Relaxed structures from a DFT study of atomic H adsorbed on Rh(111) precovered with 4.0 I per nm²

They can include metastable forms and reference structures, such as a clean host or a free molecule. Learned potentials proposed many of the starting structures, and made any amorphous part.

A slab (HI4Rh64), relaxed in rev-vdW-DF2 with the first 32 atoms held:
69
Lattice="10.7803 0 0 -5.3901 9.336 0 0 0 22.5" pbc="T T F"
Rh 0 1.556 6
Rh 2.695 1.556 6
Rh 5.39 1.556 6
Rh 8.085 1.556 6
Rh -1.347 3.89 6
Rh 1.347 3.89 6
Rh 4.043 3.89 6
Rh 6.738 3.89 6
Rh -2.695 6.224 6
Rh 0 6.224 6
Rh 2.695 6.224 6
Rh 5.39 6.224 6
Rh -4.043 8.558 6
Rh -1.348 8.558 6
Rh 1.348 8.558 6
Rh 4.043 8.558 6
Rh 1.347 0.778 8.2
Rh 4.043 0.778 8.2
Rh 6.738 0.778 8.2
Rh 9.433 0.778 8.2
Rh 0 3.112 8.2
Rh 2.695 3.112 8.2
Rh 5.39 3.112 8.2
Rh 8.085 3.112 8.2
Rh -1.347 5.446 8.2
Rh 1.347 5.446 8.2
Rh 4.043 5.446 8.2
Rh 6.738 5.446 8.2
Rh -2.695 7.78 8.2
Rh 0 7.78 8.2
Rh 2.695 7.78 8.2
Rh 5.39 7.78 8.2
Rh -0.002 0.004 10.364
Rh 2.694 0 10.402
Rh 5.388 0.004 10.363
Rh 8.086 0 10.4
Rh 1.343 2.335 10.366
Rh 4.039 2.336 10.359
Rh 6.733 2.334 10.363
Rh 9.428 2.337 10.364
Rh -2.697 4.671 10.366
Rh 0 4.668 10.42
Rh 2.692 4.672 10.366
Rh 5.389 4.669 10.402
Rh -1.351 7.002 10.366
Rh 1.343 7.004 10.364
Rh 4.038 7.002 10.364
Rh 6.734 7.004 10.36
Rh -0.005 1.55 12.52
Rh 5.385 1.559 12.522
Rh -2.709 6.232 12.522
Rh 2.698 6.231 12.52
Rh 2.692 1.525 12.55
Rh 8.082 1.525 12.551
Rh -1.353 3.893 12.598
Rh 1.343 3.893 12.605
Rh 4.067 3.908 12.55
Rh 6.703 3.911 12.551
Rh -0.006 6.227 12.598
Rh 5.386 6.198 12.554
Rh -4.022 8.575 12.554
Rh -1.383 8.578 12.551
Rh 1.373 8.577 12.551
Rh 4.011 8.576 12.554
H 0.001 4.667 13.558
I 2.784 3.061 14.743
I 7.975 3.061 14.739
I 5.376 7.788 14.719
I -0.01 7.901 14.739

A slab (HI4Rh64), relaxed in rev-vdW-DF2 with the first 32 atoms held:
69
Lattice="10.7803 0 0 -5.3901 9.336 0 0 0 22.5" pbc="T T F"
Rh 0 1.556 6
Rh 2.695 1.556 6
Rh 5.39 1.556 6
Rh 8.085 1.556 6
Rh -1.347 3.89 6
Rh 1.347 3.89 6
Rh 4.043 3.89 6
Rh 6.738 3.89 6
Rh -2.695 6.224 6
Rh 0 6.224 6
Rh 2.695 6.224 6
Rh 5.39 6.224 6
Rh -4.043 8.558 6
Rh -1.348 8.558 6
Rh 1.348 8.558 6
Rh 4.043 8.558 6
Rh 1.347 0.778 8.2
Rh 4.043 0.778 8.2
Rh 6.738 0.778 8.2
Rh 9.433 0.778 8.2
Rh 0 3.112 8.2
Rh 2.695 3.112 8.2
Rh 5.39 3.112 8.2
Rh 8.085 3.112 8.2
Rh -1.347 5.446 8.2
Rh 1.347 5.446 8.2
Rh 4.043 5.446 8.2
Rh 6.738 5.446 8.2
Rh -2.695 7.78 8.2
Rh 0 7.78 8.2
Rh 2.695 7.78 8.2
Rh 5.39 7.78 8.2
Rh 2.693 0.005 10.382
Rh 8.083 0.005 10.381
Rh 1.344 2.335 10.363
Rh 4.038 2.334 10.36
Rh 6.735 2.336 10.36
Rh 9.429 2.334 10.365
Rh -2.695 4.673 10.382
Rh -0.002 4.66 10.403
Rh 2.692 4.673 10.382
Rh 5.388 4.665 10.387
Rh -4.044 7.003 10.361
Rh -1.352 7 10.361
Rh 1.344 7.003 10.362
Rh 4.036 7.001 10.361
Rh -0.001 9.331 10.389
Rh 5.39 9.332 10.389
Rh -0.005 1.541 12.52
Rh 2.692 1.538 12.544
Rh 5.385 1.547 12.522
Rh 8.081 1.538 12.544
Rh -2.712 6.216 12.542
Rh 2.702 6.214 12.54
Rh 5.384 6.218 12.521
Rh -1.344 3.893 12.6
Rh 1.335 3.895 12.607
Rh 4.075 3.907 12.553
Rh 6.696 3.914 12.554
Rh -0.007 6.247 12.552
Rh -4.082 8.582 12.56
Rh -1.321 8.577 12.557
Rh 1.309 8.582 12.559
Rh 4.072 8.575 12.558
H 0.003 4.739 13.551
I 2.787 3.055 14.739
I 7.975 3.056 14.735
I -2.707 7.774 14.715
I 2.686 7.773 14.714

A slab (HI4Rh64), relaxed in rev-vdW-DF2 with the first 32 atoms held:
69
Lattice="10.7803 0 0 -5.3901 9.336 0 0 0 22.5" pbc="T T F"
Rh 0 1.556 6
Rh 2.695 1.556 6
Rh 5.39 1.556 6
Rh 8.085 1.556 6
Rh -1.347 3.89 6
Rh 1.347 3.89 6
Rh 4.043 3.89 6
Rh 6.738 3.89 6
Rh -2.695 6.224 6
Rh 0 6.224 6
Rh 2.695 6.224 6
Rh 5.39 6.224 6
Rh -4.043 8.558 6
Rh -1.348 8.558 6
Rh 1.348 8.558 6
Rh 4.043 8.558 6
Rh 1.347 0.778 8.2
Rh 4.043 0.778 8.2
Rh 6.738 0.778 8.2
Rh 9.433 0.778 8.2
Rh 0 3.112 8.2
Rh 2.695 3.112 8.2
Rh 5.39 3.112 8.2
Rh 8.085 3.112 8.2
Rh -1.347 5.446 8.2
Rh 1.347 5.446 8.2
Rh 4.043 5.446 8.2
Rh 6.738 5.446 8.2
Rh -2.695 7.78 8.2
Rh 0 7.78 8.2
Rh 2.695 7.78 8.2
Rh 5.39 7.78 8.2
Rh 5.389 0.009 10.375
Rh 8.084 0.001 10.403
Rh 10.777 -0.001 10.363
Rh 1.344 2.326 10.36
Rh 4.037 2.337 10.358
Rh 6.73 2.331 10.375
Rh 9.427 2.336 10.363
Rh -0.002 4.669 10.396
Rh 2.7 4.675 10.36
Rh 5.393 4.669 10.4
Rh 8.082 4.67 10.366
Rh -1.351 7.004 10.366
Rh 1.343 7.006 10.363
Rh 4.042 7.005 10.363
Rh 6.734 7.004 10.363
Rh -2.695 9.333 10.4
Rh 0.009 1.557 12.518
Rh 1.365 3.88 12.543
Rh 6.72 3.918 12.548
Rh -2.71 6.233 12.521
Rh 2.699 6.216 12.518
Rh -1.38 8.559 12.548
Rh 8.085 1.527 12.555
Rh 2.659 1.552 12.56
Rh 5.377 1.564 12.566
Rh -1.332 3.893 12.59
Rh 4.028 3.923 12.56
Rh 0.005 6.21 12.59
Rh 5.383 6.2 12.556
Rh -4.025 8.576 12.556
Rh 1.373 8.573 12.555
Rh 4.008 8.578 12.557
H 0.079 4.622 13.546
I 3.933 2.397 14.742
I 8.059 3.088 14.735
I 0.008 7.815 14.735
I 5.379 7.786 14.719

A slab (HI4Rh64), relaxed in rev-vdW-DF2 with the first 32 atoms held:
69
Lattice="10.7803 0 0 -5.3901 9.336 0 0 0 22.5" pbc="T T F"
Rh 0 1.556 6
Rh 2.695 1.556 6
Rh 5.39 1.556 6
Rh 8.085 1.556 6
Rh -1.347 3.89 6
Rh 1.347 3.89 6
Rh 4.043 3.89 6
Rh 6.738 3.89 6
Rh -2.695 6.224 6
Rh 0 6.224 6
Rh 2.695 6.224 6
Rh 5.39 6.224 6
Rh -4.043 8.558 6
Rh -1.348 8.558 6
Rh 1.348 8.558 6
Rh 4.043 8.558 6
Rh 1.347 0.778 8.2
Rh 4.043 0.778 8.2
Rh 6.738 0.778 8.2
Rh 9.433 0.778 8.2
Rh 0 3.112 8.2
Rh 2.695 3.112 8.2
Rh 5.39 3.112 8.2
Rh 8.085 3.112 8.2
Rh -1.347 5.446 8.2
Rh 1.347 5.446 8.2
Rh 4.043 5.446 8.2
Rh 6.738 5.446 8.2
Rh -2.695 7.78 8.2
Rh 0 7.78 8.2
Rh 2.695 7.78 8.2
Rh 5.39 7.78 8.2
Rh -0.001 0.007 10.358
Rh 2.693 0.004 10.361
Rh 5.384 0.007 10.357
Rh 8.078 0.009 10.372
Rh 1.351 2.33 10.392
Rh 4.04 2.341 10.378
Rh 6.734 2.338 10.404
Rh 9.429 2.334 10.362
Rh -0.006 4.66 10.374
Rh 2.687 4.672 10.362
Rh 5.385 4.664 10.375
Rh 8.084 4.667 10.372
Rh -1.348 7.001 10.379
Rh 1.35 7.008 10.369
Rh 4.039 7.002 10.386
Rh 6.731 7.003 10.361
Rh 1.328 3.894 12.546
Rh -2.663 6.245 12.547
Rh -0.025 6.232 12.513
Rh 5.373 6.259 12.547
Rh -1.342 8.512 12.543
Rh -4.068 8.567 12.516
Rh 1.331 8.568 12.546
Rh 4.057 8.567 12.533
Rh 0.011 1.534 12.569
Rh 2.663 1.546 12.551
Rh 5.413 1.565 12.558
Rh 8.064 1.553 12.569
Rh -1.34 3.903 12.567
Rh 4.037 3.892 12.563
Rh 6.722 3.873 12.556
Rh 2.676 6.232 12.601
H 2.692 7.85 13.532
I 4.052 0.702 14.711
I -1.321 2.288 14.739
I 6.746 5.534 14.713
I 2.625 4.623 14.76
